Relaxed crystal structures

Zr2As2Te (P4/nmm), relaxed in r2SCAN+rVV10:
{"group": "P4/nmm", "origin": 2, "cell": {"a": 3.819, "c": 30.654}, "sites": [["Zr", "2c", 0.25, 0.25, 0.0502], ["Zr", "2c", 0.25, 0.25, 0.2741], ["Zr", "2c", 0.25, 0.25, 0.594], ["Zr", "2c", 0.25, 0.25, 0.8712], ["As", "2c", 0.25, 0.25, 0.1405], ["As", "2c", 0.25, 0.25, 0.9588], ["As", "4f", 0.75, 0.25, 0.3398], ["Te", "2c", 0.25, 0.25, 0.4498], ["Te", "2c", 0.25, 0.25, 0.7706]]}

Zr2As2Te (Pnma), relaxed in r2SCAN+rVV10:
{"group": "Pbnm", "cell": {"a": 10.516, "b": 11.044, "c": 3.782}, "sites": [["Zr", "4c", 0.3225, 0.985, 0.25], ["Zr", "4c", 0.4745, 0.3082, 0.25], ["As", "4c", 0.8738, 0.0332, 0.25], ["As", "4c", 0.5595, 0.8774, 0.25], ["Te", "4c", 0.1881, 0.2232, 0.25]]}

Zr2As2Te (P2/m), no spin, relaxed in r2SCAN+rVV10:
{"group": "P2/m", "cell": {"a": 6.668, "b": 3.855, "c": 19.373, "beta": 97.39}, "sites": [["Zr", "1a", 0, 0, 0], ["Zr", "1e", 0.5, 0.5, 0], ["As", "2m", 0.3571, 0, 0.0814], ["As", "2n", 0.871, 0.5, 0.0836], ["Zr", "2m", 0.7147, 0, 0.1597], ["As", "2m", 0.0734, 0, 0.2416], ["As", "2n", 0.5638, 0.5, 0.239], ["Zr", "2m", 0.4311, 0, 0.3201], ["Zr", "2n", 0.9358, 0.5, 0.3209], ["Te", "2m", 0.7999, 0, 0.4177], ["Te", "2n", 0.3039, 0.5, 0.4173]]}

Zr2As2Te (R-3m), relaxed in r2SCAN+rVV10:
{"group": "R-3m", "cell": {"a": 3.842, "c": 109.487}, "sites": [["As", "6c", 0, 0, 0.6725], ["Te", "6c", 0, 0, 0.0313], ["Zr", "6c", 0, 0, 0.3817], ["As", "6c", 0, 0, 0.7289], ["Zr", "6c", 0, 0, 0.0761], ["As", "6c", 0, 0, 0.425], ["Zr", "6c", 0, 0, 0.1071], ["As", "6c", 0, 0, 0.7876], ["Zr", "6c", 0, 0, 0.4683], ["Te", "6c", 0, 0, 0.152]]}

Zr2As2Te (Immm), relaxed in r2SCAN+rVV10:
{"group": "Immm", "cell": {"a": 3.811, "b": 5.58, "c": 21.04}, "sites": [["Zr", "4i", 0, 0, 0.0797], ["Zr", "4i", 0, 0, 0.2757], ["Te", "4j", 0.5, 0, 0.3789], ["As", "4j", 0.5, 0, 0.1856], ["As", "4h", 0, 0.2795, 0.5]]}

ZrAsTe (Immm), no spin, relaxed in r2SCAN+rVV10:
{"group": "Immm", "cell": {"a": 3.753, "b": 5.661, "c": 13.414}, "sites": [["Zr", "4i", 0, 0, 0.1249], ["Te", "4j", 0.5, 0, 0.296], ["As", "4h", 0, 0.2808, 0.5]]}

Zr2As2Te (P-3m1), relaxed in r2SCAN+rVV10:
{"group": "P-3m1", "cell": {"a": 3.842, "c": 146.514}, "sites": [["As", "2d", "1/3", "2/3", 0.0101], ["As", "2d", "2/3", "1/3", 0.0187], ["As", "2c", 0, 0, 0.0339], ["As", "2d", "1/3", "2/3", 0.0425], ["Te", "2d", "2/3", "1/3", 0.0612], ["Zr", "2c", 0, 0, 0.074], ["As", "2d", "1/3", "2/3", 0.0844], ["Zr", "2d", "2/3", "1/3", 0.0947], ["As", "2c", 0, 0, 0.1063], ["Zr", "2d", "2/3", "1/3", 0.1179], ["As", "2d", "1/3", "2/3", 0.1283], ["Zr", "2c", 0, 0, 0.1387], ["Te", "2d", "2/3", "1/3", 0.1515], ["Te", "2d", "1/3", "2/3", 0.1737], ["Zr", "2c", 0, 0, 0.1864], ["As", "2d", "2/3", "1/3", 0.1969], ["Zr", "2d", "1/3", "2/3", 0.2072], ["As", "2c", 0, 0, 0.2188], ["Zr", "2d", "1/3", "2/3", 0.2304], ["As", "2d", "2/3", "1/3", 0.2408], ["Zr", "2c", 0, 0, 0.2513], ["Te", "2d", "1/3", "2/3", 0.264], ["Te", "2d", "2/3", "1/3", 0.2861], ["Zr", "2c", 0, 0, 0.2989], ["As", "2d", "1/3", "2/3", 0.3093], ["Zr", "2d", "2/3", "1/3", 0.3197], ["As", "2c", 0, 0, 0.3313], ["Zr", "2d", "2/3", "1/3", 0.3429], ["As", "2d", "1/3", "2/3", 0.3533], ["Zr", "2c", 0, 0, 0.3637], ["Te", "2d", "2/3", "1/3", 0.3764], ["Te", "2d", "1/3", "2/3", 0.3986], ["Zr", "2c", 0, 0, 0.4113], ["As", "2d", "2/3", "1/3", 0.4218], ["Zr", "2d", "1/3", "2/3", 0.4322], ["As", "2c", 0, 0, 0.4438], ["Zr", "2d", "1/3", "2/3", 0.4554], ["As", "2d", "2/3", "1/3", 0.4657], ["Zr", "2c", 0, 0, 0.4762], ["Te", "2d", "1/3", "2/3", 0.4889]]}

ZrAsTe (P4/nmm), no spin, relaxed in r2SCAN+rVV10:
{"group": "P4/nmm", "origin": 2, "cell": {"a": 3.838, "c": 9.761}, "sites": [["As", "2a", 0.75, 0.25, 0], ["Zr", "2c", 0.25, 0.25, 0.2073], ["Te", "2c", 0.25, 0.25, 0.6562]]}

Zr2As2Te (P21/m), relaxed in r2SCAN+rVV10:
{"group": "P2_1/m", "cell": {"a": 6.764, "b": 3.82, "c": 71.155, "beta": 89.26}, "sites": [["As", "2e", 0.1172, 0.25, 0.0052], ["Zr", "2e", 0.7231, 0.25, 0.0204], ["As", "2e", 0.4123, 0.75, 0.0187], ["Zr", "2e", 0.22, 0.25, 0.0429], ["As", "2e", 0.908, 0.75, 0.0445], ["As", "2e", 0.6119, 0.25, 0.058], ["As", "2e", 0.3753, 0.75, 0.0681], ["Zr", "2e", 0.769, 0.75, 0.0841], ["As", "2e", 0.0696, 0.25, 0.0823], ["Zr", "2e", 0.2609, 0.75, 0.1052], ["As", "2e", 0.5722, 0.25, 0.1058], ["As", "2e", 0.8746, 0.75, 0.125], ["As", "2e", 0.2636, 0.25, 0.1323], ["Zr", "2e", 0.6483, 0.25, 0.1445], ["Zr", "2e", 0.1319, 0.75, 0.1543], ["Te", "2e", 0.4998, 0.75, 0.1729], ["Te", "2e", 0.9431, 0.25, 0.178], ["Te", "2e", 0.2843, 0.25, 0.2218], ["Te", "2e", 0.7817, 0.75, 0.2223], ["Zr", "2e", 0.6111, 0.25, 0.2483], ["Zr", "2e", 0.1116, 0.75, 0.248], ["As", "2e", 0.94, 0.25, 0.2695], ["As", "2e", 0.4392, 0.75, 0.2696], ["Zr", "2e", 0.2678, 0.25, 0.2909], ["Zr", "2e", 0.7687, 0.75, 0.2909], ["As", "2e", 0.5957, 0.25, 0.3145], ["As", "2e", 0.0955, 0.75, 0.3146], ["Zr", "2e", 0.2612, 0.25, 0.3383], ["Zr", "2e", 0.7612, 0.75, 0.3383], ["As", "2e", 0.9271, 0.25, 0.3595], ["As", "2e", 0.4271, 0.75, 0.3595], ["Zr", "2e", 0.5932, 0.25, 0.3809], ["Zr", "2e", 0.0931, 0.75, 0.3809], ["Te", "2e", 0.2576, 0.25, 0.407], ["Te", "2e", 0.7576, 0.75, 0.407], ["Te", "2e", 0.9197, 0.25, 0.4524], ["Te", "2e", 0.4197, 0.75, 0.4524], ["Zr", "2e", 0.5841, 0.25, 0.4784], ["Zr", "2e", 0.0841, 0.75, 0.4784], ["As", "2e", 0.25, 0.25, 0.5]]}
